Relaxed surfaces of La3Mn4Sn4 (Immm)

Miller indices refer to the conventional cell with roughly a = 4.7 Å, b = 7.3 Å, c = 15.4 Å. A slab's termination, or an adsorbate's site, needn't be the most stable one. Unless it was free, the lattice is the bulk crystal's, which may come from another functional.

A (001) slab (6 La, 8 Mn and 8 Sn atoms, net moment 0.8 μB), relaxed in RPBE with the first 11 atoms held:
22
Lattice="4.7488 0 0 0 7.5643 0 0 0 29.0819" pbc="T T F"
La 0 0 6.55
Sn 2.374 2.284 6.561
Sn 2.374 5.28 6.561
La 0 3.782 8.453
Mn 2.374 1.444 9.257
Mn 2.374 6.121 9.257
Sn 0 0 9.908
Sn 2.374 3.782 10.927
Mn 0 2.38 11.588
Mn 0 5.184 11.588
La 2.374 0 12.303
La 2.374 3.782 14.239
Sn 0 1.498 14.296
Sn 0 6.066 14.296
La 2.374 0 16.213
Mn 0 2.347 17.041
Mn 0 5.218 17.041
Sn 2.374 3.782 17.537
Sn 0 0 18.88
Mn 2.374 1.456 19.013
Mn 2.374 6.108 19.013
La 0 3.782 19.895

A (001) slab (6 La, 8 Mn and 8 Sn atoms, net moment 0.7 μB), relaxed in RPBE with the first 11 atoms held:
22
Lattice="4.7488 0 0 0 7.5643 0 0 0 29.0819" pbc="T T F"
La 0 3.782 6.672
Mn 2.374 1.458 7.535
Mn 2.374 6.106 7.535
Sn 0 0 7.688
Sn 2.374 3.782 9.02
Mn 0 2.349 9.546
Mn 0 5.215 9.546
La 2.374 0 10.328
Sn 0 1.496 12.303
La 2.374 3.782 12.303
Sn 0 6.068 12.303
La 2.374 0 14.274
Mn 0 2.368 15.003
Mn 0 5.196 15.003
Sn 2.374 3.782 15.637
Sn 0 0 16.678
Mn 2.374 1.447 17.317
Mn 2.374 6.117 17.317
La 0 3.782 18.124
La 0 0 20.032
Sn 2.374 2.283 20.015
Sn 2.374 5.281 20.015

A (001) slab with N added as an adsorbate (12 La, 16 Mn, 1 N and 16 Sn atoms, net moment 0.6 μB), relaxed in RPBE with the first 22 atoms held:
45
Lattice="4.7488 7.5643 0 -4.7488 7.5643 0 0 0 29.0819" pbc="T T F"
La 0 0 6.55
La 0 7.564 6.55
Sn -2.374 5.28 6.561
Sn 2.374 5.28 6.561
Sn -2.374 9.848 6.561
Sn 2.374 9.848 6.561
La 0 3.782 8.453
La 0 11.346 8.453
Mn -2.374 6.121 9.257
Mn 2.374 6.121 9.257
Mn -2.374 9.008 9.257
Mn 2.374 9.008 9.257
Sn 0 0 9.908
Sn 0 7.564 9.908
Sn -2.374 3.782 10.927
Sn 2.374 3.782 10.927
Mn 0 2.38 11.588
Mn 0 5.184 11.588
Mn 0 9.945 11.588
Mn 0 12.748 11.588
La -2.374 7.564 12.303
La 2.374 7.564 12.303
La -2.374 3.781 14.176
Sn 0.02 1.511 14.296
La 2.374 3.794 14.311
Sn -0.006 6.066 14.291
Sn -0.02 9.075 14.296
Sn 0.006 13.63 14.291
La 2.374 7.591 16.142
La -2.374 7.527 16.227
Mn -0.023 2.374 17.081
Mn 0.066 5.262 17.073
Mn 0.023 9.938 17.081
Mn -0.066 12.826 17.073
Sn -2.374 3.92 17.381
Sn 2.374 3.782 17.73
Mn 2.374 9.056 18.7
Sn -0.009 0.035 18.836
Sn 0.009 7.6 18.836
Mn 2.374 6.221 18.984
Mn -2.374 8.972 19.027
Mn -2.374 6.165 19.226
La -0.462 3.797 20.122
La 0.462 11.362 20.122
N -2.374 4.786 20.608

A (001) slab with O added as an adsorbate (12 La, 16 Mn, 1 O and 16 Sn atoms, net moment 0.8 μB), relaxed in RPBE with the first 22 atoms held:
45
Lattice="4.7488 7.5643 0 -4.7488 7.5643 0 0 0 29.0819" pbc="T T F"
La 0 0 6.55
La 0 7.564 6.55
Sn -2.374 5.28 6.561
Sn 2.374 5.28 6.561
Sn -2.374 9.848 6.561
Sn 2.374 9.848 6.561
La 0 3.782 8.453
La 0 11.346 8.453
Mn -2.374 6.121 9.257
Mn 2.374 6.121 9.257
Mn -2.374 9.008 9.257
Mn 2.374 9.008 9.257
Sn 0 0 9.908
Sn 0 7.564 9.908
Sn -2.374 3.782 10.927
Sn 2.374 3.782 10.927
Mn 0 2.38 11.588
Mn 0 5.184 11.588
Mn 0 9.945 11.588
Mn 0 12.748 11.588
La -2.374 7.564 12.303
La 2.374 7.564 12.303
La 2.374 11.341 14.167
Sn 0.018 1.505 14.296
La 2.374 3.789 14.314
Sn -0.005 6.061 14.296
Sn -0.019 9.07 14.296
Sn 0.004 13.625 14.296
La -2.375 7.528 16.232
La 2.373 7.586 16.156
Mn -0.033 2.36 17.067
Mn 0.076 5.236 17.072
Mn 0.031 9.925 17.066
Mn -0.078 12.799 17.072
Sn -2.375 3.92 17.361
Sn -2.376 11.293 17.73
Mn 2.371 9.064 18.725
Sn 0.02 7.585 18.846
Sn 4.723 7.585 18.847
Mn 2.371 6.165 18.99
Mn -2.377 8.928 19.066
Mn -2.377 6.17 19.165
La -0.454 3.785 20.033
La 0.447 11.354 20.027
O -2.377 4.779 20.679

A (001) slab (12 La, 16 Mn and 16 Sn atoms, net moment 1.5 μB), relaxed in RPBE with the first 22 atoms held:
44
Lattice="4.7488 7.5643 0 -4.7488 7.5643 0 0 0 29.0819" pbc="T T F"
La 0 0 6.55
La 0 7.564 6.55
Sn -2.374 5.28 6.561
Sn 2.374 5.28 6.561
Sn -2.374 9.848 6.561
Sn 2.374 9.848 6.561
La 0 3.782 8.453
La 0 11.346 8.453
Mn -2.374 6.121 9.257
Mn 2.374 6.121 9.257
Mn -2.374 9.008 9.257
Mn 2.374 9.008 9.257
Sn 0 0 9.908
Sn 0 7.564 9.908
Sn -2.374 3.782 10.927
Sn 2.374 3.782 10.927
Mn 0 2.38 11.588
Mn 0 5.184 11.588
Mn 0 9.945 11.588
Mn 0 12.748 11.588
La -2.374 7.564 12.303
La 2.374 7.564 12.303
La -2.373 3.779 14.241
La 2.373 3.78 14.241
Sn 0.002 1.495 14.294
Sn 0 6.064 14.293
Sn -0.001 9.061 14.294
Sn 0.001 13.626 14.294
La -2.374 7.558 16.211
La 2.374 7.561 16.207
Mn -0.004 2.338 17.037
Mn 0.006 5.21 17.034
Mn 0.005 9.902 17.038
Mn -0.005 12.775 17.036
Sn -2.373 3.782 17.536
Sn -2.373 11.33 17.535
Sn -0.001 7.555 18.873
Sn 4.744 7.556 18.874
Mn -2.377 6.102 19.023
Mn 2.372 6.098 19.004
Mn -2.376 9.009 19.021
Mn 2.372 9.017 19.008
La 0.002 3.776 19.892
La 0 11.338 19.892
